Relaxed structures from a DFT study of Co on Mo's site in free-standing monolayer 2H-MoTe2

They can include metastable forms and reference structures, such as a clean host or a free molecule. Learned potentials proposed many of the starting structures, and made any amorphous part.

A slab (CoMo35Te72, net moment 3 μB), relaxed in rev-vdW-DF2:
108
Lattice="21.2289 0 0 -10.6145 18.3848 0 0 0 20" pbc="T T F"
Te 7.079 2.038 8.198
Te 10.615 2.043 8.185
Te 14.152 2.038 8.198
Te 17.681 2.049 8.174
Te 3.551 2.05 8.172
Te -1.766 5.13 8.155
Te 1.766 5.129 8.157
Te 5.304 5.112 8.198
Te 8.845 5.107 8.192
Te 12.386 5.106 8.192
Te 15.926 5.111 8.197
Te -3.54 8.175 8.19
Te 0.001 8.172 8.205
Te 3.54 8.175 8.189
Te 7.077 8.171 8.186
Te 10.615 8.173 8.192
Te 14.153 8.171 8.185
Te -5.305 11.232 8.19
Te -1.767 11.237 8.185
Te 1.767 11.237 8.186
Te 5.305 11.232 8.19
Te 8.84 11.237 8.198
Te 12.389 11.236 8.197
Te -7.056 14.291 8.156
Te -3.538 14.3 8.204
Te 0 14.297 8.185
Te 3.538 14.299 8.205
Te 7.055 14.291 8.156
Te 10.615 14.287 8.172
Te 5.289 17.349 8.155
Te -5.29 17.351 8.157
Te -1.765 17.364 8.189
Te 1.765 17.364 8.189
Te 0 1.995 8.337
Te -8.888 17.388 8.336
Te 8.887 17.388 8.338
Co 0.001 0.001 10
Mo 3.648 0.03 10
Mo 10.614 0.005 10
Mo 17.576 0.026 10
Mo 1.851 3.146 10
Mo 5.306 3.063 10
Mo 8.852 3.061 10
Mo 12.379 3.06 10
Mo 15.924 3.063 10
Mo 19.382 3.151 10
Mo -3.516 6.134 10
Mo 0 6.105 10
Mo 3.517 6.135 10
Mo 7.077 6.135 10
Mo 10.615 6.129 10
Mo 14.154 6.136 10
Mo -1.777 9.201 10
Mo 1.778 9.201 10
Mo 5.311 9.19 10
Mo 8.84 9.19 10
Mo 12.39 9.189 10
Mo 15.917 9.19 10
Mo -3.535 12.246 10
Mo 3.535 12.245 10
Mo -7.061 12.273 10
Mo 0 12.257 10
Mo 7.06 12.273 10
Mo 10.615 12.259 10
Mo 8.813 15.209 10
Mo 12.416 15.211 10
Mo -5.328 15.333 10
Mo -1.758 15.324 10
Mo 1.758 15.324 10
Mo 5.328 15.333 10
Mo -3.544 18.364 10
Mo 3.544 18.363 10
Te 0 1.995 11.663
Te -8.888 17.388 11.664
Te 8.887 17.388 11.662
Te 3.551 2.05 11.828
Te 7.079 2.038 11.802
Te 10.615 2.043 11.815
Te 14.152 2.038 11.802
Te 17.681 2.049 11.826
Te -1.766 5.13 11.845
Te 1.766 5.128 11.844
Te 5.304 5.112 11.803
Te 8.845 5.107 11.809
Te 12.386 5.106 11.808
Te 15.926 5.111 11.803
Te -3.54 8.175 11.81
Te 0 8.172 11.796
Te 3.54 8.175 11.811
Te 7.077 8.171 11.815
Te 10.615 8.173 11.808
Te 14.153 8.171 11.815
Te -5.305 11.232 11.811
Te -1.767 11.237 11.815
Te 1.767 11.237 11.815
Te 5.305 11.232 11.811
Te 8.84 11.237 11.802
Te 12.389 11.236 11.803
Te -7.056 14.291 11.844
Te -3.538 14.3 11.796
Te 0 14.297 11.815
Te 3.538 14.3 11.796
Te 7.056 14.291 11.844
Te 10.615 14.287 11.827
Te 5.289 17.35 11.845
Te -5.291 17.351 11.843
Te -1.765 17.364 11.811
Te 1.765 17.364 11.81

A slab (CoMo35Te72, charge -1, net moment 2 μB), relaxed in r2SCAN+rVV10:
108
Lattice="21.2375 0 0 -10.6187 18.3922 0 0 0 20" pbc="T T F"
Te -1.753 5.156 8.131
Te 5.24 17.328 8.137
Te 7.089 2.032 8.221
Te 10.624 2.042 8.201
Te 14.163 2.029 8.208
Te 17.723 2.019 8.248
Te 3.564 2.055 8.2
Te 1.766 5.145 8.162
Te 5.302 5.121 8.219
Te 8.85 5.108 8.208
Te 12.4 5.105 8.216
Te 15.949 5.104 8.215
Te -3.543 8.18 8.213
Te 0.003 8.179 8.224
Te 3.542 8.188 8.201
Te 7.081 8.179 8.207
Te 10.622 8.176 8.207
Te 14.161 8.174 8.2
Te -5.309 11.241 8.201
Te -1.771 11.241 8.197
Te 1.762 11.242 8.202
Te 5.302 11.237 8.2
Te 8.842 11.245 8.211
Te 12.392 11.248 8.222
Te -7.07 14.314 8.188
Te -3.54 14.302 8.224
Te -0.005 14.296 8.198
Te 3.524 14.291 8.211
Te 7.056 14.301 8.202
Te 10.617 14.301 8.181
Te -5.263 17.348 8.151
Te -1.757 17.362 8.199
Te 1.755 17.361 8.211
Te 8.843 17.395 8.324
Te 0.014 1.935 8.414
Te -8.864 17.427 8.357
Mo 3.724 0.014 10
Mo 10.613 0.001 10
Mo 12.392 3.049 10
Mo 5.32 3.072 10
Mo 8.866 3.064 10
Mo 15.917 3.059 10
Mo -1.799 3.247 10
Mo 1.868 3.191 10
Mo -3.495 6.129 10
Mo -0.008 6.111 10
Mo 7.084 6.14 10
Mo 10.62 6.132 10
Mo 14.176 6.14 10
Mo 3.509 6.159 10
Mo -1.776 9.214 10
Mo 1.783 9.211 10
Mo 5.309 9.203 10
Mo 8.851 9.199 10
Mo 12.395 9.19 10
Mo 15.917 9.203 10
Mo -3.536 12.244 10
Mo 3.532 12.248 10
Mo -7.056 12.281 10
Mo -0.008 12.261 10
Mo 7.055 12.259 10
Mo 10.608 12.278 10
Mo 12.393 15.241 10
Mo -5.32 15.349 10
Mo -1.752 15.327 10
Mo 1.751 15.312 10
Mo 5.282 15.341 10
Mo 8.843 15.25 10
Co 10.571 18.226 10
Mo -3.528 18.348 10
Mo 6.9 18.299 10
Mo 3.539 18.362 10
Te 0.014 1.935 11.586
Te -8.864 17.427 11.643
Te 8.842 17.394 11.677
Te 7.089 2.032 11.779
Te 10.624 2.042 11.799
Te 14.163 2.029 11.792
Te 17.723 2.019 11.752
Te 3.564 2.056 11.8
Te 1.766 5.145 11.838
Te 5.302 5.121 11.781
Te 8.85 5.108 11.792
Te 12.4 5.105 11.784
Te 15.949 5.104 11.785
Te -3.543 8.18 11.786
Te 0.003 8.179 11.776
Te 3.542 8.188 11.799
Te 7.081 8.179 11.793
Te 10.622 8.176 11.793
Te 14.161 8.174 11.8
Te -5.309 11.241 11.798
Te -1.771 11.241 11.803
Te 1.762 11.242 11.798
Te 5.302 11.237 11.8
Te 8.842 11.245 11.789
Te 12.392 11.248 11.778
Te -7.07 14.314 11.812
Te -3.54 14.302 11.776
Te -0.005 14.296 11.802
Te 3.524 14.291 11.788
Te 7.056 14.301 11.798
Te 10.617 14.301 11.818
Te -5.263 17.348 11.849
Te -1.757 17.362 11.801
Te 1.755 17.361 11.789
Te -1.753 5.157 11.869
Te 5.24 17.328 11.863

A slab (CoMo35Te72, charge -1, net moment 2 μB), relaxed in rev-vdW-DF2:
108
Lattice="21.2289 0 0 -10.6145 18.3848 0 0 0 20" pbc="T T F"
Te 3.549 2.049 8.173
Te 7.076 2.031 8.204
Te 10.614 2.04 8.188
Te 14.153 2.031 8.203
Te 17.679 2.049 8.174
Te -1.765 5.131 8.151
Te 1.764 5.13 8.152
Te 5.297 5.112 8.204
Te 8.842 5.105 8.194
Te 12.386 5.105 8.194
Te 15.931 5.112 8.203
Te -3.538 8.179 8.187
Te -0.001 8.17 8.21
Te 3.537 8.179 8.187
Te 7.073 8.172 8.188
Te 10.614 8.174 8.194
Te 14.154 8.172 8.188
Te -5.3 11.231 8.187
Te -1.765 11.237 8.184
Te 1.764 11.237 8.184
Te 5.299 11.232 8.187
Te 8.835 11.241 8.203
Te 12.393 11.241 8.203
Te -7.053 14.291 8.151
Te -3.539 14.299 8.21
Te -0.001 14.294 8.184
Te 3.538 14.299 8.21
Te 7.052 14.29 8.152
Te 10.614 14.287 8.174
Te -5.289 17.347 8.152
Te 5.288 17.347 8.152
Te -1.763 17.358 8.187
Te 1.762 17.358 8.187
Te -0.001 1.988 8.353
Te -8.892 17.39 8.353
Te 8.891 17.39 8.355
Co 0.002 0 10.002
Mo 3.671 0.032 10
Mo 17.556 0.032 10
Mo 5.301 3.061 10
Mo 8.851 3.059 10
Mo 12.377 3.059 10
Mo 15.927 3.061 10
Mo 1.863 3.163 10
Mo 19.366 3.164 10
Mo -3.506 6.146 10
Mo -0.001 6.1 10
Mo 3.505 6.146 10
Mo 7.075 6.136 10
Mo 10.614 6.128 10
Mo 14.153 6.135 10
Mo -5.306 9.193 10
Mo -1.779 9.206 10
Mo 1.778 9.206 10
Mo 5.305 9.193 10
Mo 8.838 9.189 10
Mo 12.39 9.189 10
Mo -3.532 12.241 10
Mo 3.53 12.241 10
Mo -7.044 12.276 10
Mo -0.001 12.256 10
Mo 7.044 12.275 10
Mo 10.614 12.262 10
Mo 8.804 15.188 10
Mo 12.424 15.189 10
Mo -5.332 15.334 10
Mo -1.753 15.322 10
Mo 1.751 15.322 10
Mo 5.33 15.334 10
Mo -3.539 18.347 10
Mo 3.538 18.347 10
Mo 0 18.383 10
Te -0.001 1.989 11.648
Te -8.891 17.389 11.648
Te 8.891 17.389 11.647
Te 3.549 2.049 11.827
Te 7.076 2.031 11.796
Te 10.614 2.04 11.812
Te 14.152 2.031 11.796
Te 17.679 2.049 11.827
Te -1.765 5.131 11.848
Te 1.764 5.131 11.848
Te 5.297 5.112 11.796
Te 8.842 5.105 11.806
Te 12.386 5.105 11.806
Te 15.931 5.112 11.797
Te -3.538 8.179 11.812
Te -0.001 8.17 11.79
Te 3.537 8.179 11.812
Te 7.073 8.172 11.812
Te 10.614 8.174 11.806
Te 14.154 8.172 11.811
Te -5.3 11.231 11.812
Te -1.765 11.237 11.816
Te 1.764 11.237 11.815
Te 5.299 11.232 11.812
Te 8.835 11.241 11.797
Te 12.393 11.241 11.796
Te -7.053 14.29 11.849
Te -3.539 14.299 11.79
Te -0.001 14.294 11.816
Te 3.537 14.299 11.79
Te 7.051 14.29 11.848
Te 10.614 14.286 11.826
Te -5.289 17.347 11.848
Te 5.287 17.347 11.848
Te -1.763 17.358 11.812
Te 1.762 17.358 11.812

A slab (CoMo35Te72, charge -2, net moment 1 μB), relaxed in rev-vdW-DF2:
108
Lattice="21.2289 0 0 -10.6145 18.3848 0 0 0 20" pbc="T T F"
Te -1.759 5.129 8.137
Te 1.761 5.129 8.137
Te -5.266 17.339 8.14
Te 5.267 17.339 8.14
Te 3.551 2.044 8.183
Te 7.077 2.028 8.206
Te 10.615 2.038 8.191
Te 14.154 2.028 8.205
Te 17.679 2.044 8.183
Te 5.289 5.114 8.21
Te 8.84 5.104 8.196
Te 12.391 5.104 8.196
Te 15.942 5.114 8.21
Te -3.533 8.182 8.186
Te 0.001 8.163 8.22
Te 3.535 8.182 8.186
Te 7.073 8.175 8.191
Te 10.615 8.176 8.197
Te 14.158 8.175 8.19
Te -5.297 11.234 8.189
Te -1.762 11.237 8.183
Te 1.764 11.237 8.183
Te 5.298 11.234 8.189
Te 8.839 11.247 8.203
Te 12.392 11.247 8.204
Te -7.05 14.294 8.161
Te -3.531 14.296 8.209
Te 0.001 14.29 8.183
Te 3.533 14.296 8.208
Te 7.052 14.294 8.162
Te 10.615 14.305 8.179
Te -1.756 17.354 8.186
Te 1.758 17.354 8.187
Te -8.842 17.391 8.333
Te 8.843 17.391 8.332
Te 0.001 1.91 8.429
Mo 3.719 0.019 10
Mo 17.511 0.018 10
Mo 5.305 3.059 10
Mo 8.853 3.059 10
Mo 12.378 3.058 10
Mo 15.925 3.059 10
Mo 1.875 3.191 10
Mo 19.357 3.192 10
Mo 0.001 6.081 10
Mo 7.075 6.14 10
Mo 10.615 6.127 10
Mo 14.156 6.14 10
Mo -3.485 6.157 10
Mo 3.487 6.157 10
Mo -5.302 9.196 10
Mo -1.782 9.212 10
Mo 1.784 9.212 10
Mo 5.303 9.196 10
Mo 8.839 9.196 10
Mo 12.392 9.195 10
Mo -3.525 12.241 10
Mo 3.527 12.241 10
Mo -7.043 12.273 10
Mo 0.001 12.255 10
Mo 7.045 12.272 10
Mo 10.615 12.272 10
Mo 8.803 15.215 10
Mo 12.429 15.214 10
Mo -5.314 15.335 10
Mo -1.747 15.318 10
Mo 1.749 15.317 10
Mo 5.315 15.335 10
Co 10.615 18.181 10
Mo -3.529 18.336 10
Mo 3.531 18.337 10
Mo 0 18.378 10
Te 0.001 1.91 11.571
Te -8.841 17.391 11.667
Te 8.843 17.39 11.668
Te 3.551 2.044 11.817
Te 7.077 2.028 11.795
Te 10.615 2.038 11.81
Te 14.154 2.028 11.795
Te 17.68 2.044 11.816
Te 5.289 5.114 11.79
Te 8.84 5.104 11.804
Te 12.391 5.104 11.804
Te 15.942 5.114 11.79
Te -3.533 8.182 11.814
Te 0.001 8.163 11.78
Te 3.535 8.182 11.815
Te 7.073 8.175 11.81
Te 10.615 8.176 11.803
Te 14.158 8.175 11.81
Te -5.297 11.234 11.811
Te -1.762 11.237 11.818
Te 1.764 11.237 11.817
Te 5.298 11.234 11.811
Te 8.839 11.247 11.797
Te 12.392 11.248 11.797
Te -7.05 14.294 11.839
Te -3.532 14.296 11.791
Te 0.001 14.29 11.817
Te 3.533 14.296 11.792
Te 7.052 14.294 11.838
Te 10.615 14.306 11.82
Te -1.757 17.354 11.814
Te 1.758 17.354 11.813
Te -1.759 5.129 11.863
Te 1.761 5.129 11.863
Te -5.266 17.34 11.86
Te 5.267 17.339 11.86
